Relaxed structures from a DFT study of RuCpEt(CO)2 adsorbed on amorphous SiO2 with 4.1 F per nm²

They can include metastable forms and reference structures, such as a clean host or a free molecule. Learned potentials proposed many of the starting structures, and made any amorphous part.

A slab (C9F6H16O56RuSi29), relaxed in r2SCAN+rVV10 with the first 34 atoms held:
117
Lattice="12.0481 0 0 -0.1842 12.0409 0 0 0 31" pbc="T T F"
H 6.495 8.504 5
H 1.397 2.37 5.221
H 5.891 4.253 5.189
H 11.44 11.547 5.236
O 0.269 11.591 5.618
O 0.771 2.226 5.933
O 8.161 3.645 6.092
H 10.633 4.226 6.212
Si 6.606 3.958 6.436
Si 6.571 8.685 6.449
Si 0.771 0.764 6.654
O 7.192 10.182 6.744
H 2.94 4.14 6.884
Si 9.444 3.98 7.027
O 5.941 2.668 7.147
O 7.549 7.546 7.092
O 5.076 8.57 7.086
O 2.237 0.405 7.21
O 6.488 5.182 7.481
O 9.145 0.083 7.704
O 11.695 0.874 7.784
O 9.067 5.368 7.81
O 3.884 10.753 7.875
O 9.703 2.679 7.951
Si 7.654 6.183 7.968
Si 7.948 10.878 8
Si 3.326 0.06 8.346
Si 10.2 1.178 8.301
Si 4.285 9.267 8.312
O 8.806 9.659 8.647
O 2.967 8.441 8.835
O 6.863 11.426 9.101
O 5.329 9.28 9.562
O 2.308 11.819 9.685
Si 3.016 4.296 8.329
O 3.005 5.89 8.463
O 4.47 1.165 8.662
Si 5.361 2.516 8.662
O 4.386 3.749 8.987
O 1.81 3.58 9.146
O 7.305 6.456 9.516
Si 2.85 7.022 9.574
O 6.539 2.621 9.786
O 10.349 1.099 9.903
Si 9.182 9.476 10.223
O 1.409 6.785 10.286
O 10.662 10.013 10.504
O 11.743 3.276 10.556
O 4.131 7.038 10.575
Si 1.313 3.308 10.665
O 9.005 7.96 10.734
Si 7.105 11.496 10.709
O 9.05 3.183 10.765
Si 10.461 2.367 10.914
Si 4.976 8.391 10.921
Si 7.613 2.445 10.982
Si 7.662 7.077 10.956
Si 1.999 0.281 11.133
O 7.962 0.87 11.052
O 8.149 10.35 11.1
O 1.966 1.916 11.222
O 0.313 11.812 11.345
O 6.412 7.955 11.52
O 1.722 4.568 11.633
Si 1.193 6.109 11.749
O 5.853 11.364 11.735
Si 11.415 10.6 11.805
O 4.009 9.256 11.884
O 7.995 5.915 12.018
O 0.244 9.354 12.341
O 2.741 11.601 12.254
O 10.731 1.831 12.405
O 11.724 6.083 12.354
O 7.1 2.801 12.482
O 1.933 7.183 12.728
O 4.902 5.236 12.876
O 10.372 11.251 12.881
Si 3.358 10.272 12.965
Si 1.142 8.472 13.366
Si 5.901 11.378 13.377
Si 10.274 0.706 13.46
Si 8.531 5.68 13.506
F 9.176 4.241 13.59
H 3.465 1.67 13.681
O 8.747 1.042 13.843
Si 7.385 1.915 13.822
H 1.252 3.219 13.902
C 4.454 4.812 13.853
Si 11.291 6.492 13.881
O 9.698 6.721 13.91
O 2.275 9.491 13.891
F 7.115 10.503 13.858
O 4.538 10.759 13.944
O 6.197 0.83 13.951
O 0.057 7.805 14.383
F 7.366 5.793 14.537
C 3.057 2.07 14.595
C 1.898 2.906 14.706
F 11.148 0.864 14.756
F 11.649 5.292 14.838
F 7.333 2.857 15.068
H 1.96 6.058 15.316
Ru 3.728 4.099 15.392
H 3.54 6.826 15.382
C 2.92 6.048 15.833
C 3.585 1.871 15.891
H 4.457 1.287 16.137
C 1.717 3.207 16.08
C 5.212 4.599 16.38
H 0.937 3.833 16.484
C 2.757 2.59 16.816
O 6.113 4.882 17.037
C 2.731 6.324 17.314
H 2.226 7.285 17.47
H 2.125 5.559 17.803
H 3.684 6.37 17.844
H 2.889 2.63 17.886

A slab (C9F6H16O56RuSi29), relaxed in r2SCAN+rVV10 with the first 34 atoms held:
117
Lattice="12.0481 0 0 -0.1842 12.0409 0 0 0 31" pbc="T T F"
H 6.495 8.504 5
H 1.397 2.37 5.221
H 5.891 4.253 5.189
H 11.44 11.547 5.236
O 0.269 11.591 5.618
O 0.771 2.226 5.933
O 8.161 3.645 6.092
H 10.633 4.226 6.212
Si 6.606 3.958 6.436
Si 6.571 8.685 6.449
Si 0.771 0.764 6.654
O 7.192 10.182 6.744
H 2.94 4.14 6.884
Si 9.444 3.98 7.027
O 5.941 2.668 7.147
O 7.549 7.546 7.092
O 5.076 8.57 7.086
O 2.237 0.405 7.21
O 6.488 5.182 7.481
O 9.145 0.083 7.704
O 11.695 0.874 7.784
O 9.067 5.368 7.81
O 3.884 10.753 7.875
O 9.703 2.679 7.951
Si 7.654 6.183 7.968
Si 7.948 10.878 8
Si 3.326 0.06 8.346
Si 10.2 1.178 8.301
Si 4.285 9.267 8.312
O 8.806 9.659 8.647
O 2.967 8.441 8.835
O 6.863 11.426 9.101
O 5.329 9.28 9.562
O 2.308 11.819 9.685
Si 2.996 4.289 8.332
O 2.949 5.881 8.502
O 4.469 1.168 8.661
Si 5.356 2.523 8.666
O 4.379 3.759 8.976
O 1.793 3.547 9.13
O 7.307 6.461 9.518
Si 2.828 7.033 9.594
O 6.531 2.632 9.796
O 10.347 1.089 9.899
Si 9.19 9.482 10.219
O 1.39 6.852 10.333
O 10.676 10.011 10.483
O 11.735 3.273 10.575
O 4.121 7.039 10.589
O 9.052 3.185 10.728
Si 1.306 3.308 10.661
O 9.006 7.968 10.74
Si 7.106 11.497 10.707
Si 10.454 2.358 10.911
Si 4.968 8.398 10.92
Si 7.619 2.455 10.981
Si 7.663 7.086 10.953
Si 2.007 0.293 11.134
O 7.945 0.875 11.064
O 8.163 10.36 11.097
O 1.958 1.92 11.216
O 0.326 11.808 11.358
O 6.403 7.95 11.525
O 1.731 4.599 11.578
O 5.855 11.335 11.727
Si 1.196 6.121 11.777
Si 11.425 10.593 11.789
O 3.998 9.259 11.883
O 7.991 5.928 12.026
O 4.418 3.35 12.316
O 0.256 9.336 12.308
O 2.759 11.625 12.257
O 10.669 1.791 12.392
O 11.746 6.072 12.431
O 7.194 2.826 12.505
O 1.949 7.181 12.773
O 10.371 11.214 12.869
Si 3.366 10.293 12.96
C 4.013 3.533 13.381
Si 1.153 8.493 13.358
Si 5.91 11.377 13.367
Si 10.277 0.667 13.462
Si 8.563 5.701 13.501
F 9.237 4.28 13.598
Si 7.42 1.9 13.824
O 6.213 0.837 13.908
O 8.762 1.003 13.9
O 0.649 3.041 13.895
Si 11.296 6.537 13.935
O 9.699 6.773 13.909
O 2.277 9.518 13.888
F 7.123 10.504 13.858
O 4.555 10.749 13.943
C 1.656 3.363 14.356
O 0.073 7.859 14.403
F 7.389 5.781 14.535
H 3.505 1.174 14.594
F 11.169 0.789 14.749
H 4.64 6.518 14.788
Ru 3.288 3.851 15.048
F 11.613 5.418 14.993
F 7.337 2.84 15.078
C 3.528 1.759 15.513
C 4.223 5.881 15.553
H 2.097 6.543 15.675
H 4.542 1.68 15.912
C 2.886 5.891 16.013
H 1.491 1.243 16.081
H 5.976 4.618 16.159
C 4.935 4.867 16.275
C 2.501 1.224 16.495
H 2.725 0.181 16.754
C 2.757 4.881 17.021
C 4.025 4.271 17.184
H 2.478 1.791 17.428
H 1.858 4.647 17.57
H 4.252 3.456 17.855
